Relaxed surfaces of InVO4 (Cmcm)

Miller indices refer to the conventional cell with roughly a = 5.8 Å, b = 8.5 Å, c = 6.6 Å. A slab's termination, or an adsorbate's site, needn't be the most stable one. Unless it was free, the lattice is the bulk crystal's, which may come from another functional.

A (011) slab (8 In, 32 O and 8 V atoms), relaxed in r2SCAN+U:
48
Lattice="5.747 0 0 0 10.8082 0 0 0 24.7804" pbc="T T F"
O 2.874 8.316 7.121
O 2.874 3.062 7.338
O 1.484 5.585 7.353
O 4.263 5.585 7.353
V 2.874 4.753 7.867
In 0 6.468 8.474
In 2.874 1.532 8.612
V 2.874 8.649 8.661
O 2.874 10.372 8.874
O 1.365 7.944 9.369
O 4.382 7.944 9.369
O 2.874 4.801 9.554
O 0 10.707 9.938
O 1.462 2.27 10.013
O 4.285 2.27 10.013
O 0 5.122 10.128
V 0 1.445 10.555
In 0 8.766 10.841
In 2.874 3.535 11.183
V 0 5.362 11.77
O 0 6.994 12.054
O 0 1.428 12.209
O 1.406 9.551 12.34
O 4.341 9.551 12.34
O 1.468 4.619 12.441
O 4.279 4.619 12.441
O 2.874 1.934 12.571
O 2.874 7.176 12.726
V 2.874 8.808 13.01
In 0 10.635 13.598
In 2.874 5.404 13.94
V 2.874 1.916 14.226
O 2.874 9.048 14.652
O 1.411 1.092 14.768
O 4.336 1.092 14.768
O 2.874 3.462 14.842
O 0 9.369 15.226
O 1.509 6.226 15.411
O 4.238 6.226 15.411
O 0 3.798 15.907
V 0 5.521 16.119
In 0 1.83 16.169
In 2.874 7.702 16.306
V 0 9.417 16.913
O 0 0.299 17.442
O 1.389 8.585 17.427
O 4.358 8.585 17.427
O 0 5.854 17.659

A (112) slab (8 In, 32 O and 8 V atoms), relaxed in r2SCAN+U with the first 22 atoms held:
48
Lattice="5.1405 0 0 -1.2847 11.618 0 0 0 24.5841" pbc="T T F"
O 0.957 0.097 10.161
O 2.533 5.712 10.297
O 1.752 3.042 10.502
V 1.313 11.162 10.547
In 0 1.9 10.929
In 1.928 7.709 10.929
V 2.543 4.256 11.312
O 3.388 0.758 11.356
O 1.323 9.706 11.562
O 4.184 3.703 11.697
O 0.176 6.913 11.854
O 1.752 4.596 12.731
O 2.885 7.806 12.887
O 0.605 1.803 13.022
O 3.68 10.751 13.228
V -0.615 7.253 13.273
In 0 3.8 13.655
In 1.928 9.609 13.655
V 0.615 0.347 14.037
O 0.176 8.467 14.082
O -0.605 5.797 14.287
O 0.971 11.412 14.423
O -0.026 1.531 6.99
O 3.266 3.957 7.172
O 3.609 6.989 7.621
V 4.61 3.098 7.725
O -0.51 9.649 7.702
O 0.655 4.301 7.927
In 2.216 5.572 8.186
In -1.229 11.492 8.158
V -0.64 8.121 8.529
O 0.94 7.439 8.936
O 2.095 10.926 9.079
O 4.163 2.481 9.227
O 3.675 8.423 9.949
O 3.393 3.086 14.635
O 2.906 9.028 15.357
O 4.974 0.583 15.505
O 0.988 4.07 15.648
V 2.568 3.388 16.055
In 3.157 0.017 16.426
In -0.288 5.937 16.398
O 1.273 7.208 16.657
O 2.438 1.86 16.882
V 2.459 8.411 16.859
O 3.459 4.52 16.963
O 3.803 7.552 17.412
O 1.954 9.978 17.594

A (010) slab (6 In, 24 O and 6 V atoms), relaxed in r2SCAN+U:
36
Lattice="5.747 0 0 0 6.6444 0 0 0 27.3469" pbc="T T F"
O 1.494 4.935 7.413
O 4.253 4.935 7.413
V 2.874 4.946 8.397
In 0 4.828 8.76
O 0 2.912 9.506
O 2.874 3.598 9.456
O 2.874 6.293 9.452
O 0 0.059 9.645
V 0 1.526 10.441
O 1.459 1.569 11.41
O 4.288 1.569 11.41
In 2.874 3.234 11.51
In 2.874 6.536 11.515
O 1.449 4.88 11.744
O 4.298 4.88 11.744
V 0 4.884 12.771
O 2.874 0.2 13.627
O 2.874 2.926 13.633
O 0 3.522 13.72
O 0 6.248 13.714
V 2.874 1.562 14.576
O 1.424 1.557 15.603
O 4.323 1.557 15.603
In 0 3.213 15.832
In 0 6.556 15.837
O 1.414 4.891 15.937
O 4.333 4.891 15.937
V 2.874 4.848 16.906
O 2.874 3.382 17.702
O 2.874 6.234 17.84
O 0 0.276 17.891
O 0 2.971 17.895
In 2.874 1.506 18.587
V 0 1.623 18.95
O 1.38 1.613 19.933
O 4.367 1.613 19.933
